Relaxed structures: Fd-3m ZnGa2O4(100) on Fd-3m Co3O4(100)

1 cell of ZnGa2O4(100) on 1 of Co3O4(100), with [011] along [011]; the film is strained by −3.6% and −3.6% in the plane and +4.4% along its normal. The learned potential PET-MAD placed the film on the substrate, for up to three pairs of terminations. DFT then relaxed up to 6 Å on each side of the interface, with the rest of the substrate held and the rest of the film rigid, and the same atoms of each slab alone.

The interface (33 Co, 18 Ga, 80 O and 9 Zn atoms), relaxed in r2SCAN+rVV10:
140
Lattice="5.6737 0 0 0 5.6737 0 0 0 56" pbc="T T F"
O 4.109 0 6.984
Co 2.837 1.418 7.087
O 1.564 2.837 7.191
Co 0 0 8.09
O 2.837 1.564 8.99
O 2.837 4.109 8.99
Co 1.418 2.837 9.093
Co 4.255 2.837 9.093
O 0 1.564 9.197
O 0 4.109 9.197
Co 2.837 0 10.096
O 1.272 2.837 10.996
O 4.401 2.837 10.996
Co 0 1.418 11.099
Co 0 4.255 11.099
O 1.272 0 11.203
O 4.401 0 11.203
Co 2.837 2.837 12.102
O 0 1.272 13.002
O 0 4.401 13.002
Co 1.418 0 13.105
Co 4.255 0 13.105
O 2.837 1.272 13.209
O 2.837 4.401 13.209
Co 0 2.837 14.108
O 1.564 0 15.008
O 4.109 0 15.008
Co 2.837 1.418 15.111
Co 2.837 4.255 15.111
O 1.564 2.837 15.215
O 4.109 2.837 15.215
Co 0 0 16.114
O 2.837 1.564 17.014
O 2.837 4.109 17.014
Co 1.418 2.837 17.117
Co 4.255 2.837 17.117
O 0 1.564 17.221
O 0 4.109 17.221
Co 2.837 0 18.12
O 1.272 2.837 19.02
O 4.401 2.837 19.02
Co 0 1.418 19.123
Co 0 4.255 19.123
O 1.272 0 19.227
O 4.401 0 19.227
Co 2.837 2.837 20.126
O 0 1.272 21.026
O 0 4.401 21.026
Co 1.418 0 21.129
Co 4.255 0 21.129
O 2.837 1.272 21.232
O 2.837 4.401 21.232
Co 0 2.837 22.132
O 1.564 0 23.032
O 4.109 0 23.032
Co 2.837 1.418 23.135
Co 2.837 4.255 23.135
O 1.564 2.837 23.238
O 4.109 2.837 23.238
Co 0 0 24.141
O 2.835 1.57 25.033
O 2.835 4.104 25.033
Co 1.417 2.837 25.138
Co 4.256 2.837 25.141
O 0.003 1.566 25.251
O 0.003 4.107 25.251
Co 2.824 0 26.139
O 1.268 2.837 27.031
O 4.406 2.837 27.039
Co 0.006 1.423 27.148
Co 0.005 4.25 27.148
O 4.406 0 27.228
O 1.276 0 27.289
Co 2.828 2.836 28.143
O 0.013 1.3 29.059
O 0.013 4.373 29.06
Co 1.394 -0.001 29.197
Ga 4.242 0 29.2
O 2.784 1.304 29.319
O 2.784 4.368 29.318
Zn 5.67 2.836 30.238
O 1.473 5.673 31.142
O 4.134 0 31.194
Ga 2.799 1.416 31.318
Ga 2.8 4.257 31.318
O 1.478 2.837 31.48
O 4.136 2.836 31.45
Zn 5.653 -0.001 32.392
O 2.808 1.506 33.331
O 2.808 4.167 33.331
Ga 1.392 2.837 33.484
Ga 4.229 2.836 33.471
O 5.646 1.507 33.622
O 5.646 4.166 33.623
Zn 2.809 0 34.56
O 1.299 2.841 35.495
O 4.317 2.832 35.494
Ga 5.644 1.418 35.638
Ga 5.644 4.255 35.638
O 1.298 0.004 35.782
O 4.316 5.669 35.782
Zn 2.808 2.836 36.724
O 5.64 1.326 37.667
O 5.648 4.344 37.667
Ga 1.389 5.673 37.811
Ga 4.226 5.672 37.809
O 2.804 1.326 37.952
O 2.811 4.343 37.954
Zn 5.644 2.834 38.896
O 4.136 0.004 39.837
O 1.48 5.669 39.837
Ga 2.807 1.418 39.981
Ga 2.808 4.255 39.981
O 1.479 2.833 40.125
O 4.135 2.841 40.125
Zn 5.645 5.673 41.066
O 2.811 1.507 42.01
O 2.803 4.163 42.009
Ga 1.39 2.835 42.152
Ga 4.226 2.836 42.154
O 5.648 1.507 42.296
O 5.641 4.163 42.295
Zn 2.726 5.671 43.225
O 1.303 2.833 44.176
O 4.329 2.822 44.196
Ga 5.672 1.412 44.309
Ga 5.662 4.259 44.329
O 4.302 0.021 44.377
O 1.266 0.007 44.487
Zn 2.786 2.723 45.414
Ga 4.083 0.02 46.268
O 5.546 4.37 46.326
O 5.554 1.309 46.482
O 2.826 4.29 46.605
O 2.73 1.237 46.657
Ga 1.293 5.659 46.8
Zn 5.152 2.88 47.533
Ga 2.697 4.014 48.553
O 1.28 5.03 48.605
O 4.083 3.109 49.028

The strained slab of Fd-3m ZnGa2O4(100) alone (18 Ga, 36 O and 9 Zn atoms), relaxed in r2SCAN+rVV10:
63
Lattice="5.6737 0 0 0 5.6737 0 0 0 33.6" pbc="T T F"
O 5.565 1.341 6.697
O 4.068 4.012 7.237
Ga 4.845 5.594 7.307
Zn 5.49 2.696 7.996
Ga 2.922 4.162 8.964
O 1.585 5.553 8.965
O 4.18 0.055 9.134
O 1.51 2.783 9.136
Ga 2.739 1.302 9.382
O 4.115 2.706 9.435
Zn 0.118 5.667 10.281
O 2.796 4.136 11.195
O 2.743 1.487 11.29
Ga 4.209 2.829 11.373
Ga 1.381 2.871 11.364
O 5.656 1.512 11.505
O 5.639 4.167 11.504
Zn 2.804 5.603 12.457
O 1.296 2.84 13.388
O 4.315 2.831 13.388
Ga 5.642 1.416 13.532
Ga 5.642 4.253 13.532
O 1.296 0.003 13.676
O 4.314 5.668 13.676
Zn 2.806 2.834 14.617
O 5.638 1.324 15.56
O 5.646 4.343 15.561
Ga 1.387 5.671 15.705
Ga 4.224 5.67 15.703
O 2.802 1.324 15.845
O 2.809 4.342 15.847
Zn 5.641 2.833 16.789
O 4.133 0.003 17.731
O 1.478 5.668 17.731
Ga 2.805 1.416 17.874
Ga 2.805 4.253 17.874
O 1.477 2.831 18.019
O 4.133 2.84 18.019
Zn 5.642 5.671 18.96
O 2.809 1.506 19.904
O 2.801 4.161 19.903
Ga 1.387 2.833 20.046
Ga 4.224 2.834 20.047
O 5.646 1.505 20.19
O 5.639 4.161 20.188
Zn 2.724 5.669 21.119
O 1.3 2.832 22.07
O 4.326 2.82 22.089
Ga 5.67 1.411 22.203
Ga 5.66 4.257 22.223
O 4.3 0.019 22.271
O 1.264 0.006 22.381
Zn 2.784 2.722 23.308
Ga 4.081 0.019 24.161
O 5.543 4.369 24.22
O 5.551 1.307 24.376
O 2.824 4.289 24.498
O 2.728 1.236 24.551
Ga 1.29 5.657 24.694
Zn 5.15 2.878 25.427
Ga 2.695 4.012 26.447
O 1.278 5.029 26.499
O 4.081 3.108 26.922

The interface (33 Co, 18 Ga, 80 O and 9 Zn atoms), relaxed in r2SCAN+rVV10:
140
Lattice="5.6737 0 0 0 5.6737 0 0 0 56" pbc="T T F"
O 4.109 0 6.874
Co 2.837 1.418 6.977
O 1.564 2.837 7.081
Co 0 0 7.98
O 2.837 1.564 8.88
O 2.837 4.109 8.88
Co 1.418 2.837 8.983
Co 4.255 2.837 8.983
O 0 1.564 9.087
O 0 4.109 9.087
Co 2.837 0 9.986
O 1.272 2.837 10.886
O 4.401 2.837 10.886
Co 0 1.418 10.989
Co 0 4.255 10.989
O 1.272 0 11.093
O 4.401 0 11.093
Co 2.837 2.837 11.992
O 0 1.272 12.892
O 0 4.401 12.892
Co 1.418 0 12.995
Co 4.255 0 12.995
O 2.837 1.272 13.099
O 2.837 4.401 13.099
Co 0 2.837 13.998
O 1.564 0 14.898
O 4.109 0 14.898
Co 2.837 1.418 15.001
Co 2.837 4.255 15.001
O 1.564 2.837 15.104
O 4.109 2.837 15.104
Co 0 0 16.004
O 2.837 1.564 16.904
O 2.837 4.109 16.904
Co 1.418 2.837 17.007
Co 4.255 2.837 17.007
O 0 1.564 17.11
O 0 4.109 17.11
Co 2.837 0 18.01
O 1.272 2.837 18.91
O 4.401 2.837 18.91
Co 0 1.418 19.013
Co 0 4.255 19.013
O 1.272 0 19.116
O 4.401 0 19.116
Co 2.837 2.837 20.016
O 0 1.272 20.916
O 0 4.401 20.916
Co 1.418 0 21.019
Co 4.255 0 21.019
O 2.837 1.272 21.122
O 2.837 4.401 21.122
Co 0 2.837 22.022
O 1.564 0 22.922
O 4.109 0 22.922
Co 2.837 1.418 23.025
Co 2.837 4.255 23.025
O 1.564 2.837 23.128
O 4.109 2.837 23.128
Co 5.672 5.67 24.029
O 2.838 1.565 24.924
O 2.839 4.109 24.927
Co 1.429 2.839 25.036
Co 4.27 2.835 25.004
O 0.026 1.562 25.133
O 0.023 4.11 25.145
Co 2.807 0.008 26.087
O 4.45 2.817 26.861
Co 5.633 1.377 27.022
O 1.27 2.848 26.973
Co 5.635 4.267 27.035
O 4.41 5.655 26.998
O 1.224 5.647 27.21
Co 2.976 3.094 27.875
O 5.586 1.343 28.962
O 2.471 1.497 29.099
O 5.642 4.255 29.111
Co 1.266 5.665 29.103
O 2.513 4.262 29.303
Ga 1.065 2.74 29.395
Zn 4.043 1.374 30.15
O 1.184 5.601 31.078
O 1.143 2.971 31.27
Ga 2.62 4.28 31.263
Ga 5.426 4.327 31.276
O 4.047 2.95 31.394
O 4.025 5.618 31.442
Zn 1.186 1.379 32.382
O 2.695 4.28 33.287
O 5.35 4.293 33.304
Ga 4.032 2.861 33.422
Ga 4.019 0.02 33.461
O 2.698 1.442 33.588
O 5.35 1.44 33.595
Zn 1.19 4.276 34.522
O 4.018 0.117 35.461
O 4.027 2.773 35.462
Ga 2.603 1.445 35.605
Ga 5.44 1.444 35.605
O 1.181 0.117 35.749
O 1.19 2.772 35.749
Zn 4.021 4.282 36.69
O 2.511 1.44 37.633
O 5.53 1.449 37.634
Ga 1.183 0.027 37.776
Ga 1.185 2.863 37.778
O 2.511 4.278 37.919
O 5.529 4.285 37.92
Zn 4.02 1.444 38.863
O 1.181 2.954 39.804
O 1.19 5.61 39.804
Ga 2.603 4.281 39.948
Ga 5.44 4.282 39.947
O 4.018 2.953 40.092
O 4.027 5.609 40.092
Zn 1.185 1.445 41.033
O 2.693 4.285 41.977
O 5.348 4.277 41.976
Ga 4.021 0.026 42.121
Ga 4.02 2.864 42.119
O 2.692 1.448 42.263
O 5.348 1.441 42.261
Zn 1.184 4.354 43.193
O 4.02 0.115 44.149
O 4.006 2.767 44.15
Ga 2.607 1.413 44.282
Ga 5.454 1.45 44.278
O 1.246 2.794 44.363
O 1.196 0.144 44.458
Zn 3.867 4.288 45.371
O 5.546 1.571 46.22
Ga 1.247 2.976 46.277
O 2.474 1.498 46.535
O 5.48 4.224 46.517
Ga 1.068 0.117 46.692
O 2.402 4.4 46.688
Zn 4.172 1.597 47.651
Ga 4.837 4.358 48.35
O 5.603 0.27 48.418
O 4.128 2.936 48.969

The strained slab of Fd-3m ZnGa2O4(100) alone (18 Ga, 36 O and 9 Zn atoms), relaxed in r2SCAN+rVV10:
63
Lattice="5.6737 0 0 0 5.6737 0 0 0 33.6" pbc="T T F"
O 2.605 1.369 6.711
Ga 1.185 0.648 7.321
O 5.276 5.545 7.251
Zn 3.961 1.293 8.009
O 1.144 3.061 8.976
Ga 5.428 4.399 8.978
O 1.32 5.657 9.147
O 4.048 2.985 9.15
Ga 2.567 4.216 9.395
O 3.971 5.591 9.447
Zn 1.258 1.595 10.293
O 5.4 4.273 11.207
O 2.752 4.22 11.303
Ga 4.094 0.012 11.385
Ga 4.135 2.857 11.376
O 5.432 1.442 11.515
O 2.777 1.459 11.517
Zn 1.194 4.282 12.468
O 4.095 0.119 13.399
O 4.104 2.775 13.399
Ga 2.68 1.447 13.543
Ga 5.517 1.446 13.543
O 1.258 0.118 13.687
O 1.267 2.774 13.687
Zn 4.099 4.284 14.628
O 2.588 1.442 15.571
O 5.607 1.451 15.572
Ga 1.261 0.029 15.714
Ga 1.262 2.865 15.716
O 2.588 4.28 15.857
O 5.606 4.287 15.858
Zn 4.097 1.446 16.8
O 1.258 2.956 17.742
O 1.267 5.612 17.742
Ga 2.68 4.283 17.886
Ga 5.517 4.283 17.885
O 4.095 2.955 18.03
O 4.104 5.611 18.03
Zn 1.262 1.447 18.971
O 2.77 4.287 19.915
O 5.425 4.279 19.914
Ga 4.099 0.028 20.058
Ga 4.098 2.865 20.057
O 5.425 1.443 20.199
O 2.769 1.45 20.201
Zn 1.261 4.356 21.131
O 4.098 0.117 22.087
O 4.083 2.769 22.088
Ga 2.684 1.414 22.22
Ga 5.531 1.452 22.216
O 1.323 2.796 22.301
O 1.273 0.146 22.395
Zn 3.944 4.29 23.309
O 5.623 1.573 24.158
Ga 1.324 2.978 24.215
O 2.551 1.5 24.473
O 5.557 4.226 24.455
Ga 1.145 0.119 24.63
O 2.48 4.402 24.626
Zn 4.249 1.599 25.589
Ga 4.914 4.36 26.288
O 0.006 0.271 26.356
O 4.205 2.938 26.907
